Relaxed structures from a DFT study of NH2NH adsorbed on Rh(111) precovered with 4.0 NH per nm²

They can include metastable forms and reference structures, such as a clean host or a free molecule. Learned potentials proposed many of the starting structures, and made any amorphous part.

A slab (H7N6Rh64), relaxed in rev-vdW-DF2 with the first 32 atoms held:
77
Lattice="10.7803 0 0 -5.3901 9.336 0 0 0 22.5" pbc="T T F"
Rh 0 1.556 6
Rh 2.695 1.556 6
Rh 5.39 1.556 6
Rh 8.085 1.556 6
Rh -1.347 3.89 6
Rh 1.347 3.89 6
Rh 4.043 3.89 6
Rh 6.738 3.89 6
Rh -2.695 6.224 6
Rh 0 6.224 6
Rh 2.695 6.224 6
Rh 5.39 6.224 6
Rh -4.043 8.558 6
Rh -1.348 8.558 6
Rh 1.348 8.558 6
Rh 4.043 8.558 6
Rh 1.347 0.778 8.2
Rh 4.043 0.778 8.2
Rh 6.738 0.778 8.2
Rh 9.433 0.778 8.2
Rh 0 3.112 8.2
Rh 2.695 3.112 8.2
Rh 5.39 3.112 8.2
Rh 8.085 3.112 8.2
Rh -1.347 5.446 8.2
Rh 1.347 5.446 8.2
Rh 4.043 5.446 8.2
Rh 6.738 5.446 8.2
Rh -2.695 7.78 8.2
Rh 0 7.78 8.2
Rh 2.695 7.78 8.2
Rh 5.39 7.78 8.2
Rh -1.346 2.34 10.341
Rh 4.03 2.338 10.338
Rh 6.733 7.006 10.342
Rh 0.003 0 10.379
Rh 5.381 0.011 10.354
Rh 1.347 2.337 10.396
Rh 6.736 2.339 10.377
Rh -0.003 4.679 10.401
Rh 2.691 4.663 10.352
Rh 5.395 4.665 10.377
Rh 8.079 4.667 10.37
Rh -1.348 6.995 10.384
Rh 1.345 7.001 10.368
Rh 4.039 7.004 10.378
Rh -2.681 9.327 10.418
Rh 2.693 9.333 10.381
Rh 6.726 3.894 12.493
Rh 4 8.535 12.508
Rh 0.015 1.55 12.633
Rh 2.647 1.54 12.63
Rh 8.057 1.536 12.631
Rh 5.391 1.561 12.604
Rh -1.399 3.889 12.61
Rh 1.341 3.912 12.573
Rh 4.062 3.898 12.618
Rh -2.732 6.194 12.602
Rh 2.724 6.228 12.623
Rh 5.334 6.206 12.619
Rh -1.344 8.533 12.563
Rh -4.067 8.6 12.637
Rh 1.373 8.629 12.564
Rh -0.068 6.232 12.805
N 4.028 2.328 13.816
N 9.419 2.329 13.821
N 6.696 7.006 13.81
N 1.416 5.397 13.854
N -0.513 7.684 14.239
N 0.717 8.358 14.579
H 9.414 2.34 14.847
H 4.024 2.373 14.841
H 6.655 6.997 14.835
H 1.447 5.285 14.876
H 0.543 9.266 15.031
H -1.065 7.431 15.068
H 1.351 7.766 15.132

A slab (H7N6Rh64), relaxed in rev-vdW-DF2 with the first 32 atoms held:
77
Lattice="10.7803 0 0 -5.3901 9.336 0 0 0 22.5" pbc="T T F"
Rh 0 1.556 6
Rh 2.695 1.556 6
Rh 5.39 1.556 6
Rh 8.085 1.556 6
Rh -1.347 3.89 6
Rh 1.347 3.89 6
Rh 4.043 3.89 6
Rh 6.738 3.89 6
Rh -2.695 6.224 6
Rh 0 6.224 6
Rh 2.695 6.224 6
Rh 5.39 6.224 6
Rh -4.043 8.558 6
Rh -1.348 8.558 6
Rh 1.348 8.558 6
Rh 4.043 8.558 6
Rh 1.347 0.778 8.2
Rh 4.043 0.778 8.2
Rh 6.738 0.778 8.2
Rh 9.433 0.778 8.2
Rh 0 3.112 8.2
Rh 2.695 3.112 8.2
Rh 5.39 3.112 8.2
Rh 8.085 3.112 8.2
Rh -1.347 5.446 8.2
Rh 1.347 5.446 8.2
Rh 4.043 5.446 8.2
Rh 6.738 5.446 8.2
Rh -2.695 7.78 8.2
Rh 0 7.78 8.2
Rh 2.695 7.78 8.2
Rh 5.39 7.78 8.2
Rh 1.34 2.337 10.334
Rh -1.345 7.008 10.341
Rh 2.69 9.331 10.34
Rh 5.395 0.009 10.408
Rh -1.346 2.33 10.37
Rh 4.038 2.331 10.351
Rh 6.738 2.327 10.373
Rh -2.695 4.667 10.383
Rh 0.002 4.671 10.379
Rh 2.712 4.657 10.409
Rh 5.388 4.681 10.363
Rh -4.044 7.01 10.373
Rh 1.354 7.012 10.401
Rh 4.032 7.006 10.35
Rh -2.702 9.329 10.38
Rh 5.381 9.327 10.402
Rh -1.375 3.882 12.513
Rh -4.05 8.553 12.506
Rh 2.665 1.53 12.606
Rh -0.006 1.57 12.596
Rh 5.317 1.574 12.603
Rh 8.102 1.595 12.594
Rh 1.335 3.937 12.641
Rh 4.056 3.854 12.582
Rh 6.784 3.925 12.568
Rh -2.716 6.214 12.626
Rh 0.019 6.216 12.635
Rh 2.665 6.178 12.624
Rh 5.416 6.224 12.6
Rh -1.35 8.591 12.627
Rh 1.331 8.593 12.595
Rh 4.055 8.573 12.763
N 7.989 0.093 13.848
N 1.333 2.352 13.821
N 4.049 6.878 13.844
N -1.353 7.013 13.816
N 4.937 2.869 14.187
N 6.15 3.552 14.567
H 1.288 2.328 14.846
H -1.352 7.025 14.842
H 7.948 0.064 14.874
H 4.016 6.866 14.87
H 4.386 2.561 14.997
H 6.799 2.939 15.077
H 5.959 4.425 15.076

A slab (H7N6Rh64), relaxed in rev-vdW-DF2 with the first 32 atoms held:
77
Lattice="10.7803 0 0 -5.3901 9.336 0 0 0 22.5" pbc="T T F"
Rh 0 1.556 6
Rh 2.695 1.556 6
Rh 5.39 1.556 6
Rh 8.085 1.556 6
Rh -1.347 3.89 6
Rh 1.347 3.89 6
Rh 4.043 3.89 6
Rh 6.738 3.89 6
Rh -2.695 6.224 6
Rh 0 6.224 6
Rh 2.695 6.224 6
Rh 5.39 6.224 6
Rh -4.043 8.558 6
Rh -1.348 8.558 6
Rh 1.348 8.558 6
Rh 4.043 8.558 6
Rh 1.347 0.778 8.2
Rh 4.043 0.778 8.2
Rh 6.738 0.778 8.2
Rh 9.433 0.778 8.2
Rh 0 3.112 8.2
Rh 2.695 3.112 8.2
Rh 5.39 3.112 8.2
Rh 8.085 3.112 8.2
Rh -1.347 5.446 8.2
Rh 1.347 5.446 8.2
Rh 4.043 5.446 8.2
Rh 6.738 5.446 8.2
Rh -2.695 7.78 8.2
Rh 0 7.78 8.2
Rh 2.695 7.78 8.2
Rh 5.39 7.78 8.2
Rh 10.774 0 10.331
Rh -2.69 4.666 10.338
Rh 1.341 7.006 10.349
Rh 2.692 0.013 10.384
Rh 8.085 -0.001 10.382
Rh 1.339 2.331 10.361
Rh 4.051 2.332 10.369
Rh 6.744 2.339 10.363
Rh 9.422 2.332 10.391
Rh 0.015 4.659 10.417
Rh 2.689 4.672 10.374
Rh 5.386 4.668 10.384
Rh -1.337 6.992 10.382
Rh 4.039 7.003 10.367
Rh 6.737 7 10.386
Rh -0.003 9.334 10.375
Rh 5.35 6.205 12.513
Rh -1.43 8.56 12.541
Rh 5.388 1.549 12.621
Rh 8.058 1.548 12.599
Rh -0.045 1.553 12.6
Rh 2.709 1.562 12.595
Rh 1.329 3.814 12.605
Rh -1.338 3.874 12.616
Rh 4.094 3.903 12.565
Rh 6.722 3.924 12.618
Rh 0.013 6.222 12.591
Rh 2.714 6.232 12.601
Rh -2.681 6.262 12.636
Rh -4.01 8.546 12.638
Rh 4.087 8.528 12.595
Rh 1.341 8.552 12.738
N -2.686 4.681 13.819
N -5.376 9.329 13.826
N 6.731 0.845 13.881
N 1.35 6.9 13.863
N 2.268 2.832 14.184
N 3.459 3.549 14.569
H -2.685 4.69 14.845
H 6.754 0.889 14.906
H 1.32 6.859 14.889
H 5.373 9.289 14.851
H 1.734 2.492 14.994
H 4.116 2.952 15.087
H 3.243 4.421 15.069

A slab (H7N6Rh64), relaxed in rev-vdW-DF2 with the first 32 atoms held:
77
Lattice="10.7803 0 0 -5.3901 9.336 0 0 0 22.5" pbc="T T F"
Rh 0 1.556 6
Rh 2.695 1.556 6
Rh 5.39 1.556 6
Rh 8.085 1.556 6
Rh -1.347 3.89 6
Rh 1.347 3.89 6
Rh 4.043 3.89 6
Rh 6.738 3.89 6
Rh -2.695 6.224 6
Rh 0 6.224 6
Rh 2.695 6.224 6
Rh 5.39 6.224 6
Rh -4.043 8.558 6
Rh -1.348 8.558 6
Rh 1.348 8.558 6
Rh 4.043 8.558 6
Rh 1.347 0.778 8.2
Rh 4.043 0.778 8.2
Rh 6.738 0.778 8.2
Rh 9.433 0.778 8.2
Rh 0 3.112 8.2
Rh 2.695 3.112 8.2
Rh 5.39 3.112 8.2
Rh 8.085 3.112 8.2
Rh -1.347 5.446 8.2
Rh 1.347 5.446 8.2
Rh 4.043 5.446 8.2
Rh 6.738 5.446 8.2
Rh -2.695 7.78 8.2
Rh 0 7.78 8.2
Rh 2.695 7.78 8.2
Rh 5.39 7.78 8.2
Rh 1.339 2.339 10.334
Rh -4.043 7.005 10.336
Rh 1.345 7.003 10.347
Rh 0.001 0.015 10.405
Rh 5.389 0.011 10.397
Rh -1.348 2.342 10.353
Rh 4.034 2.334 10.367
Rh 6.744 2.333 10.364
Rh 0.014 4.66 10.397
Rh 2.708 4.662 10.406
Rh 5.395 4.678 10.358
Rh 8.084 4.668 10.392
Rh -1.343 7.005 10.381
Rh 4.039 7.011 10.378
Rh -2.698 9.328 10.361
Rh 2.706 9.33 10.374
Rh 6.744 3.901 12.541
Rh -1.355 8.593 12.514
Rh 4.027 8.559 12.505
Rh 2.668 1.506 12.576
Rh 8.052 1.524 12.595
Rh 5.347 1.554 12.619
Rh -1.365 3.943 12.63
Rh 1.368 3.882 12.594
Rh 4.061 3.886 12.598
Rh -2.664 6.216 12.643
Rh -0.033 6.21 12.63
Rh 2.715 6.199 12.632
Rh 5.349 6.229 12.615
Rh -4.037 8.539 12.596
Rh 1.332 8.608 12.629
Rh -0.023 1.528 12.766
N 1.441 2.366 13.846
N 9.293 2.386 13.844
N 1.345 7.017 13.798
N 6.722 6.984 13.824
N 4.929 2.859 14.188
N 6.145 3.547 14.557
H 1.346 7.015 14.825
H -4.06 7.069 14.848
H 1.45 2.411 14.872
H 9.315 2.396 14.871
H 4.388 2.548 15.005
H 6.788 2.927 15.066
H 5.945 4.413 15.073
